Relaxed structures: amorphous Si66Zn18Al16 oxide

A learned potential made each cell by melting and quenching, and DFT then relaxed it at 0 K.

A cell of the glass, with its volume free (Al6O64Si24Zn7), relaxed in r2SCAN+rVV10:
101
Lattice="11.0689 0 0 0 11.0689 0 0 0 11.0689" pbc="T T T"
O 0.205 3.14 0.223
O 2.563 10.037 0.326
Si 0.182 1.565 0.385
O 8.777 7.908 0.567
Zn 10.754 8.329 0.595
O 9.729 1.18 0.846
Si 8.514 2.279 1.035
O 7.119 1.57 1.069
Zn 5.295 1.902 1.114
O 4.932 9.497 1.137
O 3.762 3.167 1.239
O 6.574 4.499 1.181
O 2.124 5.143 1.17
Si 0.578 5.594 1.264
O 1.324 1.039 1.393
Si 1.699 10.535 1.612
O 0.249 9.802 1.81
O 0.407 7.083 1.923
Si 7.998 8.008 1.979
Si 3.318 4.507 2.091
O 6.842 6.911 2.144
O 4.493 5.599 2.222
O 7.307 9.467 2.208
O 8.837 3.197 2.347
Si 6.124 5.455 2.379
Si 5.731 9.753 2.502
O 10.914 4.878 2.581
O 5.45 0.279 2.834
O 2.557 10.345 2.965
O 9.23 7.941 3.079
Zn 10.007 9.901 3.16
Si 9.781 3.969 3.366
Al 10.412 6.638 3.416
O 2.764 4.098 3.559
O 5.305 8.872 3.819
O 6.485 4.987 3.868
O 2.154 1.586 4.073
O 9.117 5.329 4.084
O 4.675 2.408 4.17
O 10.541 2.892 4.276
O 8.983 10.775 4.333
Si 2.532 0.045 4.396
Si 5.247 0.896 4.353
Si 3.106 2.825 4.491
O 0.254 6.89 4.817
O 4.037 0.041 5.018
Al 7.544 5.71 5.032
O 6.634 0.783 5.11
O 7.162 7.48 5.194
Si 5.61 8.025 5.185
O 4.612 6.762 5.382
O 1.47 10.412 5.368
Si 8.179 0.44 5.466
Si 10.312 2.527 5.861
O 8.859 1.811 5.959
O 2.902 3.052 6.066
O 2.307 5.877 6.178
Si 0.977 6.797 6.227
O 10.053 4.031 6.425
O 0.413 1.797 6.619
O 5.53 8.925 6.58
O 7.515 5.247 6.707
Si 3.826 6.146 6.697
O 1.307 8.254 6.769
O 8.072 10.558 6.822
Si 1.635 9.809 6.879
Zn 7.417 8.639 7.114
O 4.439 4.723 7.222
Si 3.771 3.255 7.423
O 0.035 6.185 7.408
O 3.094 10.041 7.445
O 4.71 2.003 7.712
Si 10.462 4.779 7.755
O 3.881 7.199 7.885
Al 4.276 8.88 7.943
O 0.54 10.452 7.866
Si 7.768 5.722 8.214
O 8.175 7.296 8.223
Zn 1.094 2.196 8.308
Si 7.941 11.024 8.444
O 2.73 3.236 8.735
O 7.01 1.178 8.751
O 0.111 3.801 8.822
O 9.187 5.017 8.772
O 9.431 0.356 8.897
O 7.405 9.643 9.046
Al 5.423 1.544 9.232
Si 10.802 10.649 9.223
O 6.769 5.317 9.386
O 4.508 9.256 9.613
Zn 8.56 8.361 9.821
O 0.552 0.828 9.992
O 10.511 9.27 10.001
O 5.473 3.022 10.211
Al 10.167 4.138 10.282
Zn 3.495 3.381 10.434
O 4.587 0.616 10.598
Al 6.822 4.098 10.598
O 8.559 3.386 10.806
Si 4.154 10.1 10.899
O 10.751 5.628 11.012

A cell of the glass, with its volume free (Al6O63Si24Zn6), relaxed in r2SCAN+rVV10:
99
Lattice="10.9973 0 0 0 10.9973 0 0 0 10.9973" pbc="T T T"
Zn 4.161 9.48 0.088
Si 0.223 1.993 0.199
O 1.586 2.914 0.158
Zn 3.003 6.872 0.383
O 5.848 10.376 0.376
O 6.717 2.374 0.815
Si 7.08 3.984 0.92
O 5.601 4.924 1.131
O 2.631 8.717 1.076
O 7.701 8.692 1.312
O 10.756 1.944 1.739
O 2.991 5.401 1.706
Si 6.558 9.737 1.731
Si 6.279 1.459 2.076
O 4.659 1.321 2.224
O 7.946 4.246 2.233
Si 4.488 5.213 2.289
O 7.141 0.122 2.371
Si 2.114 9.08 2.573
O 5.45 9.072 2.717
O 2.213 10.676 2.848
O 0.616 8.588 2.928
O 4.924 6.467 3.193
Si 10.52 2.215 3.31
O 4.356 3.968 3.344
Zn 2.193 4.187 3.264
O 6.334 2.456 3.39
O 2.727 2.216 3.557
Si 4.481 2.305 3.564
O 10.393 6.33 3.604
O 3.088 8.268 3.6
Al 7.822 3.346 3.717
O 0.11 3.762 3.657
Si 4.699 8.002 3.686
O 9.031 2.138 3.791
Si 1.975 0.798 3.993
Si 10.641 7.908 4.016
O 0.425 1.17 4.147
O 9.263 8.746 4.147
O 7.178 7.127 4.247
Si 0.033 5.166 4.548
O 1.647 5.425 4.736
O 4.747 1.637 5.004
Zn 6.353 5.723 5.141
Si 8.06 8.154 5.086
O 7.702 4.204 5.183
O 4.905 8.084 5.274
O 2.583 0.305 5.402
O 0.295 7.767 5.526
O 7.124 9.318 5.769
Zn 2.169 6.977 5.918
O 10.171 5.138 5.969
Si 3.989 0.73 6.11
O 5.088 5.18 6.403
O 8.758 7.404 6.356
Si 5.637 9.033 6.388
O 4.848 10.421 6.474
Al 8.651 4.284 6.65
Al 10.439 6.848 6.848
O 2.788 8.273 7.135
O 3.834 1.678 7.383
O 1.038 6.184 7.507
O 7.47 5.264 7.579
O 9.171 3.058 7.701
Si 5.87 4.814 7.756
O 5.776 8.178 7.78
Zn 7.765 7.221 8.101
O 1.69 10.585 8.103
O 5.768 3.264 8.218
O 10.237 0.759 8.333
Si 2.25 9.098 8.408
O 9.839 7.216 8.487
Si 4.827 1.998 8.633
O 1.492 2.043 8.663
Si 0.745 0.628 8.883
Si 9.295 2.005 8.905
Si 1.681 5.833 8.943
O 5.517 0.625 9.028
O 2.276 4.371 9.002
O 5.379 5.823 8.969
Al 4.519 7.538 8.984
O 0.96 8.568 9.29
O 3.644 9.178 9.281
O 2.945 6.738 9.39
O 7.943 1.448 9.505
Si 2.33 2.943 9.698
Si 10.792 7.55 9.757
Al 6.916 0.131 9.879
O 3.867 2.491 9.866
O 8.005 9.78 9.871
O 0.594 6.165 10.149
O 7.492 7.274 10.068
O 10.106 2.64 10.218
O 0.638 0.526 10.55
Al 6.229 6.093 10.544
O 7.397 4.726 10.565
O 4.96 7.407 10.84
Si 8.281 8.503 10.786
O 9.865 8.139 10.935

A cell of the glass, with its volume free (Al6O64Si24Zn7), relaxed in r2SCAN+rVV10:
101
Lattice="11.2062 0 0 0 11.2062 0 0 0 11.2062" pbc="T T T"
O 10.214 1.156 0.02
Si 3.257 10.48 0.004
O 5.177 2.526 0.147
Si 7.838 7.094 0.086
Si 4.966 7.927 0.095
O 4.453 9.447 0.287
O 10.853 9.964 0.747
O 7.332 5.776 0.789
O 8.949 7.887 0.88
O 10.496 3.6 1.039
O 0.465 5.642 0.965
Si 1.269 9.589 0.953
Si 9.865 2.151 1.261
O 8.229 2.286 1.266
O 4.739 7.023 1.341
O 2.304 10.856 1.295
Al 7.289 0.704 1.408
Zn 7.558 4.155 1.68
Si 5.068 2.595 1.783
Al 9.37 9.279 1.8
O 8.317 10.631 1.837
O 1.452 8.409 1.946
Zn 1.928 6.662 2.07
O 5.559 4.115 2.152
Si 11.002 4.737 2.201
O 6.025 1.427 2.326
O 3.59 2.321 2.378
Al 4.767 5.726 2.462
O 10.389 1.639 2.731
O 3.079 5.353 2.669
O 9.466 4.651 2.957
O 0.792 3.716 3.126
O 10.071 8.665 3.232
O 0.139 6.145 3.258
O 1.593 1.151 3.587
Si 0.371 2.2 3.69
Si 3.159 1.58 3.763
O 5.397 6.478 3.906
Si 10.729 7.462 4.01
O 4.17 0.347 4.08
O 7.332 4.832 4.106
Zn 2.507 4.461 4.241
Si 8.885 5.075 4.401
O 9.259 6.715 4.774
O 3.101 2.704 4.959
Si 6.217 5.663 4.977
O 11.195 2.485 5.231
O 0.371 7.856 5.253
Si 4.655 10.911 5.498
O 2.883 5.764 5.678
O 5.943 9.947 5.748
O 9.259 4.342 5.757
O 5.283 4.602 5.769
O 3.367 9.998 5.876
O 7.11 6.507 6.057
Si 8.5 7.301 6.255
O 8.242 8.872 6.343
Zn 1.635 7.196 6.372
O 4.904 1.027 6.457
O 7.272 2.828 6.678
Si 4.07 5.192 6.651
Si 0.124 3.044 6.763
Zn 3.214 2.058 6.925
Si 7.105 9.916 6.943
O 0.633 4.568 7.013
O 7.608 0.215 7.096
Si 8.6 3.566 7.072
Al 6.428 1.474 7.299
O 1.382 9.088 7.395
Si 2.802 9.857 7.382
O 1.277 2.184 7.527
O 9.914 2.699 7.506
O 4.752 6.398 7.529
O 9.425 6.792 7.481
O 3.395 4.05 7.628
O 2.744 0.132 8
O 8.242 4.632 8.236
Al 1.878 4.822 8.248
O 2.342 6.607 8.191
O 3.82 8.865 8.198
Zn 0.956 0.617 8.457
Si 3.821 7.286 8.513
O 6.641 9.473 8.45
Si 9.032 5.906 8.825
O 5.767 1.694 8.895
Zn 0.733 8.724 9.122
O 11.122 10.647 9.388
O 8.122 6.893 9.703
O 10.189 5.337 9.78
O 1.479 4.778 9.912
O 4.333 7.163 10.03
Al 7.098 9.866 10.079
Si 5.325 1.271 10.341
O 0.482 7.371 10.315
O 8.768 10.179 10.322
O 3.874 0.514 10.43
Si 0.377 5.792 10.515
O 2.012 9.532 10.614
Si 10.158 10.85 10.654
O 6.475 0.194 10.968
O 6.593 8.301 11.048

A cell of the glass, with its volume free (Al6O63Si24Zn6), relaxed in r2SCAN+rVV10:
99
Lattice="11.0095 0 0 0 11.0095 0 0 0 11.0095" pbc="T T T"
O 3.37 1.016 0.116
O 0.484 3.385 0.079
Si 5.841 5.548 0.081
O 5.79 4.006 0.472
O 2.564 7.443 0.544
Si 0.15 1.86 0.581
Si 5.546 9.321 0.844
O 9.552 1.705 0.874
O 7.016 8.711 0.968
Al 7.742 7.153 1.083
O 9.572 7.394 1.09
O 5.567 10.917 1.107
Si 4.269 0.831 1.439
O 5.746 6.453 1.412
Si 5.989 3.266 1.891
O 0.822 1.627 2.037
O 4.789 2.222 1.986
O 7.467 2.69 1.961
Si 2.052 7.427 2.027
O 4.583 8.802 2.194
Si 8.797 1.844 2.304
O 0.717 6.646 2.5
O 1.932 8.965 2.54
O 3.426 0.134 2.638
O 8.146 6.193 2.592
Al 4.862 7.084 2.75
Al 9.979 6.659 2.77
O 3.197 6.533 2.916
Si 3.309 9.612 3.085
O 8.499 0.567 3.201
O 9.797 2.859 3.243
O 5.782 4.22 3.195
Si 0.391 2.301 3.443
Zn 1.873 5.215 3.645
O 1.393 3.457 3.774
O 6.192 7.482 3.842
O 10.236 5.485 4.144
Si 7.617 6.738 4.069
O 8.984 7.813 4.141
O 0.185 1.074 4.501
O 3.581 9.116 4.543
Si 5.77 3.582 4.725
Zn 8.8 4.088 4.727
Zn 7.674 0.944 4.848
O 4.828 2.255 4.836
O 5.957 10.897 4.885
O 7.27 2.946 5.036
Zn 5.391 9.078 4.992
O 7.636 5.686 5.235
O 10.524 9.587 5.374
O 4.951 4.691 5.545
O 1.536 5.585 5.574
Si 10.945 5.624 5.631
Si 9.59 8.305 5.641
Si 10.787 0.147 5.737
Si 4.981 0.914 5.713
O 3.526 0.432 6.193
O 10.418 7.053 6.24
Zn 2.963 4.321 6.331
O 9.296 0.613 6.391
O 2.063 2.715 6.398
O 10.182 4.325 6.365
O 5.65 7.923 6.437
O 8.27 8.627 6.499
O 0.988 0.291 6.801
Zn 5.451 6.019 6.812
Si 2.31 1.266 6.941
O 5.913 1.148 7.039
Si 6.915 8.303 7.362
O 3.903 5.211 7.734
Si 9.98 3.887 7.968
Si 9.279 0.805 8.094
O 7.005 6.888 8.142
O 6.573 9.667 8.128
O 9.906 2.298 8.201
Si 6.304 0.242 8.331
O 2.707 1.345 8.525
O 8.662 4.595 8.52
O 7.771 0.834 8.718
O 0.313 4.456 8.652
O 10.165 10.623 8.679
O 2.834 7.286 8.915
Si 3.428 5.819 9.135
Al 8.209 6.127 9.118
O 5.009 0.318 9.295
O 9.392 7.309 9.47
Si 3.409 0.417 9.624
O 2.434 10.048 9.61
Al 0.513 10.289 9.749
O 2.489 4.8 9.994
O 4.842 5.939 9.953
Si 0.891 4.637 10.157
Al 3.034 8.424 10.186
O 0.338 8.729 10.511
O 0.639 0.76 10.582
O 4.671 8.904 10.598
O 7.402 5.995 10.725
Si 10.46 7.405 10.652
O 0.255 5.995 10.771

A cell of the glass, with its volume free (Al6O66Si25Zn7), relaxed in r2SCAN+rVV10:
104
Lattice="11.1548 0 0 0 11.1548 0 0 0 11.1548" pbc="T T T"
O 1.942 8.374 0.058
Si 9.124 1.605 0.263
O 2.663 2.267 0.427
O 10.659 7.595 0.391
Si 0.462 8.925 0.375
Si 9.046 7.576 0.518
O 4 0.018 0.698
Al 7.516 10.216 0.704
Al 8.393 4.637 0.83
Si 4.578 9.742 1.125
O 8.654 0.373 1.229
O 9.181 2.953 1.234
O 8.691 9.006 1.185
O 6.787 4.327 1.435
O 8.497 6.32 1.376
Si 3.52 1.347 1.475
O 6.099 9.824 1.574
O 0.488 9.734 1.781
O 4.795 2.118 2.064
O 3.656 8.935 2.155
Zn 9.913 10.313 2.346
Zn 6.48 5.89 2.473
Al 6.049 3.155 2.573
O 2.573 0.776 2.702
Si 9.051 2.883 2.937
O 9.284 4.501 3.136
O 7.541 2.46 3.236
Zn 2.2 9.933 3.244
O 5.241 4.503 3.437
O 10.353 2.144 3.469
O 6.29 7.352 3.616
O 3.383 6.434 3.842
Zn 4.409 8.133 3.842
Zn 2.263 2.105 3.946
O 2.572 3.961 3.934
O 8.28 9.1 3.939
O 9.63 0.033 4.074
Si 3.85 4.898 4.184
O 0.99 8.684 4.412
Si 9.677 5.285 4.54
Si 7.592 7.748 4.506
O 8.672 6.555 4.574
Zn 1.606 6.893 4.607
O 0.09 5.616 4.73
O 3.684 9.658 4.749
Si 10.806 1.265 4.87
Si 8.848 10.163 5.055
O 0.649 11.089 5.133
O 0.899 2.314 5.211
Zn 1.172 4.128 5.657
O 9.259 4.221 5.688
Si 0.427 9.561 5.679
O 5.316 0.769 5.758
O 4.135 4.761 5.793
O 9.962 9.398 5.944
O 7.704 10.89 5.874
O 7.171 8.24 6.004
Al 4.105 10.725 6.028
O 9.806 1.644 6.125
O 7.333 2.413 6.056
Si 6.75 0.94 6.397
O 4.994 7.08 6.378
Si 8.821 2.876 6.472
O 2.519 6.856 6.49
O 2.841 0.429 6.829
Si 3.857 5.964 6.806
Si 5.924 8.201 7.007
O 1.094 9.137 7.077
O 5.074 9.603 7.31
O 1.782 4.535 7.37
Al 1.858 7.805 7.81
O 6.831 0.781 8.033
O 8.802 3.221 8.046
O 8.106 5.803 8.233
O 4.217 5.594 8.331
Si 2.471 0.737 8.352
O 10.635 4.957 8.516
O 6.39 7.868 8.52
O 0.858 0.543 8.637
Si 1.08 5.071 8.706
O 9.335 0.025 8.845
Si 9.112 4.619 8.804
O 3.279 8.269 8.842
O 2.828 2.229 8.875
O 1.322 6.659 8.983
Al 4.461 9.654 9.031
Si 7.799 0.445 9.265
Si 7.272 6.717 9.277
O 3.398 10.933 9.256
Si 10.795 0.137 9.586
Si 4.634 5.372 9.869
O 1.634 4.235 10.018
O 6.188 5.8 10.085
Si 2.814 3.127 10.206
O 8.271 7.52 10.245
O 7.092 10.447 10.168
O 7.978 1.738 10.287
O 4.275 3.883 10.332
O 11.11 9.878 10.316
O 8.847 4.539 10.365
Si 3.205 7.845 10.443
O 10.565 1.289 10.761
O 3.741 6.388 10.795
O 4.506 8.918 10.768

A cell of the glass, with its volume free (Al6O66Si25Zn7), relaxed in r2SCAN+rVV10:
104
Lattice="11.1576 0 0 0 11.1576 0 0 0 11.1576" pbc="T T T"
Si 6.301 1.337 0.113
O 3.336 5.701 0.104
O 1.499 10.639 0.085
O 7.862 0.727 0.154
O 8.685 6.963 0.162
Si 2.93 9.775 0.206
O 10.709 8.97 0.74
O 2.546 8.333 0.776
Al 1.9 5.359 0.921
O 3.097 1.557 1.251
O 3.972 10.289 1.326
Zn 1.314 1.874 1.388
Si 9.684 3.435 1.351
O 5.675 1.102 1.578
O 10.644 2.148 1.726
O 1.784 3.833 1.83
Al 8.709 6.404 1.794
O 8.272 2.866 1.944
O 6.99 5.979 1.869
Si 4.153 0.609 1.962
O 9.771 4.952 2.012
Zn 8.955 0.824 2.2
O 1.532 6.407 2.273
Al 2.162 7.998 2.426
Si 10.454 9.033 2.365
O 9.798 7.545 2.61
O 9.595 10.311 2.716
Zn 11.081 6.034 3.13
O 0.794 8.953 3.076
Si 6.59 5.807 3.409
Si 2.057 3.764 3.456
O 4.007 0.393 3.561
Al 7.821 3.041 3.664
O 7.707 1.287 3.866
O 6.471 4.224 3.863
O 3.217 4.751 3.901
O 5.316 6.632 3.936
O 2.271 2.239 3.999
O 0.574 4.188 4.034
O 3.046 8.019 4.004
O 7.936 6.39 4.097
O 9.192 3.561 4.584
Zn 4.68 3.972 4.715
Si 3.466 1.356 4.761
Si 4.29 7.422 4.905
O 10.323 5.907 5.027
Si 10.515 4.236 5.119
Zn 1.582 8.833 5.069
O 9.261 8.273 5.211
Si 7.66 0.612 5.343
Si 8.906 6.716 5.347
O 4.634 2.266 5.354
O 6.326 10.887 5.542
O 4.938 8.722 5.594
O 8.964 10.869 5.62
O 2.82 0.428 5.947
O 0.209 9.764 5.895
Si 9.794 9.563 6.03
O 3.873 6.411 6.108
O 7.684 1.859 6.352
O 11.045 3.802 6.546
Si 5.817 9.705 6.508
O 8.315 6.146 6.684
O 1.913 7.914 6.895
O 7.094 8.906 7.075
O 2.041 2.554 7.2
Si 2.772 6.601 7.33
O 1.91 5.228 7.356
Si 2.363 0.978 7.454
Si 1.147 3.821 7.561
O 9.565 9.179 7.616
Si 7.9 2.439 7.833
Zn 0.97 9.376 7.833
O 5.081 10.218 7.83
O 8.791 3.741 7.888
O 1.237 0.062 8.088
O 6.407 2.865 8.345
Al 8.536 5.442 8.256
Si 8.13 8.828 8.299
O 3.619 1.046 8.502
O 8.489 1.234 8.774
O 3.469 6.796 8.775
O 8.006 7.352 8.921
O 0.626 3.664 9.095
O 10.075 5.724 9.104
Si 4.48 10.996 9.103
O 4.77 4.629 9.433
O 7.95 9.906 9.509
Si 6.153 3.848 9.594
O 7.311 5.047 9.621
O 0.285 8.787 9.58
O 3.612 9.877 9.905
Si 8.637 0.162 9.953
Si 10.822 4.588 10.001
Si 4.259 6.084 10.027
O 5.588 0.461 10.111
Al 7.22 6.694 10.383
Zn 10.43 7.285 10.398
O 10.176 11.091 10.401
O 5.533 6.987 10.457
Si 0.126 9.942 10.709
O 6.279 2.919 10.923
O 9.818 3.66 10.896
O 0.508 5.557 11.005
